Relaxed structures from a DFT study of a free-standing (111) film of 4 cation layers cut from polar orthorhombic (Pca21) HfO2; polar axis c, with 1 × (OH⁻ added on the positive face and H⁺ added on the negative face) per 45 Å² cell

They can include metastable forms, forms that only their symmetry keeps from distorting, and reference structures, such as a clean host or a free molecule. Many lattices were held, and may come from another functional. Learned potentials proposed many of the starting structures, and made any amorphous part.

A film (2 H, 16 Hf and 33 O atoms), relaxed in r2SCAN+rVV10:
51
Lattice="7.1084 0 0 3.5377 6.319 0 0 0 26.9" pbc="T T F"
H 5.645 5.29 7.024
O 5.645 4.542 7.632
O 0.736 0.333 8.098
O 8.668 5.667 8.117
O 3.623 2.533 8.287
Hf 3.581 4.856 8.767
Hf 5.213 1.275 9.039
Hf 1.817 1.715 9.042
O 6.854 2.566 9.033
Hf 7.13 4.614 9.144
O 3.33 0.305 9.666
O 9.042 3.717 9.814
O 5.017 4.636 10.122
O 6.321 0.003 10.275
O 4.615 2.033 10.95
O 1.568 1.408 11.046
O 7.199 4.603 11.329
Hf 3.451 0.449 11.804
Hf 5.318 3.689 11.918
Hf 8.77 3.346 11.966
Hf 7.121 0.217 12.099
O 3.329 4.451 12.228
O 6.908 2.281 12.594
O 5.435 5.737 12.791
O 5.12 0.17 12.903
O 2.847 1.996 13.133
O 8.146 4.016 13.916
O 5.142 3.419 14.019
O 7.19 0.292 14.323
Hf 6.977 2.452 14.709
Hf 8.878 5.662 14.846
Hf 3.562 2.255 15.01
Hf 5.182 5.35 14.972
O 3.348 0.134 15.076
O 3.322 4.271 15.555
O 5.405 1.423 15.69
O 1.576 2.107 15.79
O 6.426 3.997 16.11
O 8.677 5.457 16.927
O 4.541 6.025 16.886
O 3.638 2.33 17.253
Hf 1.735 1.453 17.71
Hf 5.12 0.968 17.767
Hf 3.405 4.417 17.757
Hf 6.946 4.29 18.005
O 6.834 2.032 18.067
O 3.267 0.119 18.473
O 8.807 3.427 18.53
O 5.101 4.097 18.753
O 9.759 5.952 19.11
H 10.259 6.244 19.876

A film (2 H, 16 Hf and 33 O atoms), relaxed in r2SCAN+rVV10:
51
Lattice="7.1084 0 0 3.5377 6.319 0 0 0 26.9" pbc="T T F"
H 5.664 5.289 7.024
O 5.667 4.537 7.627
O 0.758 0.327 8.094
O 8.687 5.664 8.115
O 3.641 2.529 8.287
Hf 3.598 4.852 8.765
Hf 5.229 1.271 9.038
Hf 1.835 1.709 9.041
O 6.872 2.56 9.032
Hf 7.147 4.609 9.14
O 3.347 0.3 9.666
O 9.059 3.712 9.813
O 5.035 4.629 10.119
O 9.879 6.318 10.273
O 4.632 2.027 10.95
O 1.585 1.404 11.046
O 7.215 4.598 11.327
Hf 3.466 0.443 11.803
Hf 5.334 3.685 11.916
Hf 8.786 3.341 11.965
Hf 7.136 0.212 12.099
O 3.345 4.446 12.226
O 6.922 2.276 12.593
O 5.45 5.731 12.79
O 5.135 0.164 12.902
O 2.862 1.991 13.133
O 8.16 4.01 13.915
O 5.155 3.414 14.018
O 7.203 0.286 14.323
Hf 6.99 2.446 14.708
Hf 8.891 5.656 14.846
Hf 3.575 2.249 15.009
Hf 5.195 5.344 14.972
O 3.361 0.127 15.075
O 3.335 4.265 15.556
O 5.418 1.417 15.69
O 1.589 2.1 15.789
O 6.438 3.991 16.11
O 8.689 5.452 16.927
O 4.553 6.019 16.887
O 3.65 2.324 17.254
Hf 1.748 1.447 17.709
Hf 5.133 0.962 17.767
Hf 3.417 4.412 17.758
Hf 6.958 4.284 18.005
O 6.846 2.025 18.067
O 3.278 0.113 18.475
O 8.818 3.422 18.527
O 5.112 4.091 18.755
O 9.77 5.945 19.112
H 10.27 6.239 19.876

A film (2 H, 16 Hf and 33 O atoms), relaxed in r2SCAN+rVV10:
51
Lattice="7.1084 0 0 3.5377 6.319 0 0 0 26.8" pbc="T T F"
H 5.614 3.794 6.996
O 5.573 4.553 7.584
O 0.658 0.339 8.098
O 8.656 5.636 8.051
O 3.626 2.529 8.196
Hf 3.558 4.838 8.698
O 6.834 2.57 8.931
Hf 5.219 1.239 8.979
Hf 1.809 1.704 8.966
Hf 7.104 4.613 9.074
O 3.315 0.305 9.586
O 9.019 3.697 9.743
O 4.988 4.672 10.075
O 9.788 6.305 10.246
O 4.589 2.04 10.875
O 1.544 1.394 10.97
O 7.181 4.596 11.25
Hf 3.437 0.444 11.731
Hf 5.296 3.687 11.849
Hf 8.75 3.335 11.895
Hf 7.107 0.207 12.038
O 3.307 4.442 12.173
O 6.89 2.274 12.521
O 5.427 5.728 12.73
O 5.096 0.173 12.843
O 2.823 1.984 13.061
O 8.122 4.01 13.842
O 5.122 3.408 13.948
O 7.172 0.283 14.25
Hf 6.958 2.443 14.637
Hf 8.858 5.652 14.776
Hf 3.544 2.245 14.937
Hf 5.164 5.34 14.902
O 3.329 0.126 15.015
O 3.304 4.261 15.483
O 5.389 1.413 15.62
O 1.557 2.1 15.717
O 6.407 3.987 16.039
O 4.52 6.017 16.814
O 8.658 5.447 16.856
O 3.62 2.321 17.179
Hf 1.717 1.444 17.636
Hf 5.102 0.958 17.695
Hf 3.386 4.408 17.686
Hf 6.928 4.279 17.934
O 6.816 2.022 17.995
O 3.248 0.109 18.4
O 8.789 3.417 18.458
O 5.082 4.088 18.681
O 9.74 5.942 19.039
H 10.241 6.235 19.804
